Relaxed point defects in Hf3OsSi3 (Cmcm)

Each is one defect in a periodic cell, named by the atoms that it adds and removes. Nearby atoms may have rearranged, and its site needn't be the most stable one. Unless it was free, the lattice is the bulk crystal's, which may come from another functional.

One Hf vacancy (Hf29Os10Si30), relaxed in r2SCAN:
69
Lattice="0 -9.6826 0 -9.5643 4.8413 0 0 0 -12.4517" pbc="T T T"
Os -1.909 -4.886 -12.431
Os -7.655 -0.045 -12.431
Hf 0 -6.88 -11.179
Hf -3.844 -6.837 -11.184
Si -7.686 -4.132 -11.186
Si -3.814 -4.064 -11.239
Si 0 -4.083 -11.22
Hf -5.721 -1.996 -11.184
Hf -1.887 -2.005 -11.2
Si -1.879 0.709 -11.186
Si -5.75 0.777 -11.239
Hf -7.678 2.836 -11.2
Si -1.932 -7.514 -9.339
Hf -5.696 -4.797 -9.339
Hf -1.916 -4.806 -9.339
Si -7.632 -2.673 -9.339
Si -3.801 -2.643 -9.339
Si 0 -2.61 -9.339
Hf -7.648 0.035 -9.339
Hf -3.869 0.045 -9.339
Si -5.764 2.198 -9.339
Hf 0 -6.88 -7.499
Hf -3.844 -6.837 -7.494
Si -7.686 -4.132 -7.492
Si 0 -4.083 -7.458
Hf -5.721 -1.996 -7.494
Hf -1.887 -2.005 -7.477
Si -1.879 0.709 -7.492
Hf -7.678 2.836 -7.477
Si -3.814 -4.064 -7.438
Si -5.75 0.777 -7.438
Os 0 -9.614 -6.177
Os -1.909 -4.886 -6.246
Os -5.747 -4.806 -6.226
Os -7.655 -0.045 -6.246
Os -3.818 0.035 -6.226
Hf -1.944 -7.694 -4.962
Si -7.65 -5.616 -5.014
Si -3.839 -5.605 -5.02
Si 0 -5.62 -5.013
Hf -7.621 -2.853 -4.962
Hf 0 -2.857 -4.971
Hf -3.82 -2.836 -4.969
Si -5.725 -0.764 -5.02
Si -1.914 -0.775 -5.014
Hf -5.744 2.005 -4.969
Si -3.84 -7.017 -3.113
Si 0 -7.035 -3.113
Hf -5.739 -4.878 -3.113
Hf -1.923 -4.879 -3.113
Si -5.725 -2.176 -3.113
Si -1.909 -2.188 -3.113
Hf -7.641 -0.038 -3.113
Hf -3.825 -0.037 -3.113
Hf 0 -0.048 -3.113
Si -7.655 2.654 -3.113
Hf -1.944 -7.694 -1.264
Hf -7.621 -2.853 -1.264
Hf 0 -2.857 -1.255
Hf -3.82 -2.836 -1.257
Hf -5.744 2.005 -1.257
Si -7.65 -5.616 -1.212
Si -3.839 -5.605 -1.206
Si 0 -5.62 -1.213
Si -5.725 -0.764 -1.206
Si -1.914 -0.775 -1.212
Os 0 -9.614 -0.049
Os -5.747 -4.806 0
Os -3.818 0.035 0

One Os vacancy (Hf30Os9Si30), relaxed in r2SCAN:
69
Lattice="0 -9.6826 0 -9.5643 4.8413 0 0 0 -12.4517" pbc="T T T"
Si -7.826 -4.093 -11.283
Si -3.866 -4.098 -11.269
Si 0 -4.043 -11.274
Si -5.698 0.744 -11.269
Si -1.738 0.748 -11.283
Hf -3.814 -6.868 -11.185
Hf 0 -6.823 -11.166
Hf -5.75 -2.027 -11.185
Hf -1.956 -2.026 -11.184
Hf -7.609 2.815 -11.184
Hf -5.76 -4.806 -9.354
Hf -1.911 -4.808 -9.356
Si 0 -2.639 -9.359
Hf -7.653 0.033 -9.356
Hf -3.805 0.035 -9.354
Hf 0 -9.653 -9.32
Si -1.92 -7.515 -9.339
Si -7.644 -2.674 -9.339
Si -3.837 -2.672 -9.348
Si -5.727 2.169 -9.348
Hf 0 -6.853 -7.494
Hf -3.836 -6.845 -7.48
Hf -5.729 -2.003 -7.48
Hf -1.919 -2.011 -7.49
Hf -7.645 2.83 -7.49
Si -7.653 -4.079 -7.437
Si -3.828 -4.082 -7.443
Si 0 -4.076 -7.442
Si -5.736 0.76 -7.443
Si -1.911 0.763 -7.437
Os -5.743 -4.841 -6.226
Os -1.915 -4.841 -6.226
Os -7.649 0 -6.226
Os -3.821 0 -6.226
Os 0 0 -6.226
Hf -1.919 -7.671 -4.962
Si -7.653 -5.604 -5.015
Si -3.828 -5.601 -5.009
Si 0 -5.607 -5.01
Hf -7.645 -2.83 -4.962
Hf -3.836 -2.838 -4.971
Hf 0 -2.83 -4.958
Si -5.736 -0.76 -5.009
Si -1.911 -0.763 -5.015
Hf -5.729 2.003 -4.971
Si -3.837 -7.01 -3.103
Si 0 -7.043 -3.093
Hf -5.76 -4.876 -3.098
Hf -1.911 -4.875 -3.096
Si -5.727 -2.169 -3.103
Si -1.92 -2.168 -3.112
Hf -7.653 -0.033 -3.096
Hf -3.805 -0.035 -3.098
Hf 0 -0.03 -3.132
Si -7.644 2.674 -3.112
Hf -1.956 -7.656 -1.268
Hf 0 -2.859 -1.285
Hf -7.609 -2.815 -1.268
Hf -3.814 -2.815 -1.267
Hf -5.75 2.027 -1.267
Si -7.826 -5.59 -1.169
Si -3.866 -5.585 -1.183
Si 0 -5.639 -1.178
Si -5.698 -0.744 -1.183
Si -1.738 -0.748 -1.169
Os -5.83 -4.841 0
Os -1.931 -4.841 0
Os -7.633 0 0
Os -3.734 0 0

One Si vacancy (Hf30Os10Si29), relaxed in r2SCAN:
69
Lattice="0 -9.6826 0 -9.5643 4.8413 0 0 0 -12.4517" pbc="T T T"
Os 0 -0.107 -12.406
Os -1.717 -4.755 -12.339
Os -7.847 0.086 -12.339
Si -7.646 -4.085 -11.26
Si -3.783 -4.1 -11.27
Si -5.782 0.741 -11.27
Si -1.919 0.757 -11.26
Hf -3.829 -6.873 -11.182
Hf 0 -6.796 -11.216
Hf -5.736 -2.032 -11.182
Hf -1.927 -2.031 -11.18
Hf -7.637 2.81 -11.18
Hf -1.902 -4.81 -9.367
Si 0 -2.71 -9.384
Hf -7.662 0.032 -9.367
Hf 0 -9.667 -9.338
Si -1.904 -7.518 -9.346
Hf -5.731 -4.813 -9.344
Si -7.661 -2.677 -9.346
Si -3.835 -2.676 -9.342
Hf -3.834 0.028 -9.344
Si -5.729 2.166 -9.342
Hf -3.81 -6.845 -7.493
Hf 0 -6.846 -7.5
Si 0 -4.068 -7.468
Hf -5.754 -2.003 -7.493
Hf -1.9 -2.003 -7.5
Hf -7.665 2.838 -7.5
Si -7.649 -4.084 -7.438
Si -3.832 -4.07 -7.44
Si -5.732 0.771 -7.44
Si -1.915 0.757 -7.438
Os -1.906 -4.841 -6.27
Os -7.658 0.001 -6.27
Os -5.73 -4.841 -6.22
Os -3.834 0.001 -6.22
Os 0 -0.008 -6.228
Hf -1.924 -7.678 -4.966
Si -7.645 -5.607 -5.013
Si -3.808 -5.597 -5.013
Si 0 -5.604 -5.033
Hf -7.64 -2.837 -4.966
Hf -3.83 -2.83 -4.966
Hf 0 -2.827 -4.953
Si -5.756 -0.756 -5.013
Si -1.919 -0.765 -5.013
Hf -5.734 2.011 -4.966
Si -3.802 -6.991 -3.094
Si 0 -7.045 -3.146
Hf -5.712 -4.858 -3.09
Hf -1.897 -4.873 -3.134
Si -1.922 -2.181 -3.104
Si -5.762 -2.15 -3.094
Hf -7.668 -0.032 -3.134
Hf -3.852 -0.016 -3.09
Hf 0 -0.044 -3.108
Si -7.643 2.66 -3.104
Hf -1.897 -7.697 -1.274
Si 0 -5.65 -1.263
Hf -7.667 -2.856 -1.274
Hf -3.865 -2.796 -1.259
Hf -5.699 2.045 -1.259
Si -7.635 -5.608 -1.205
Hf 0 -2.878 -1.241
Si -1.929 -0.766 -1.205
Si -3.68 -5.55 -1.131
Si -5.885 -0.708 -1.131
Os -5.7 -4.86 -0.006
Os -3.864 -0.019 -0.006
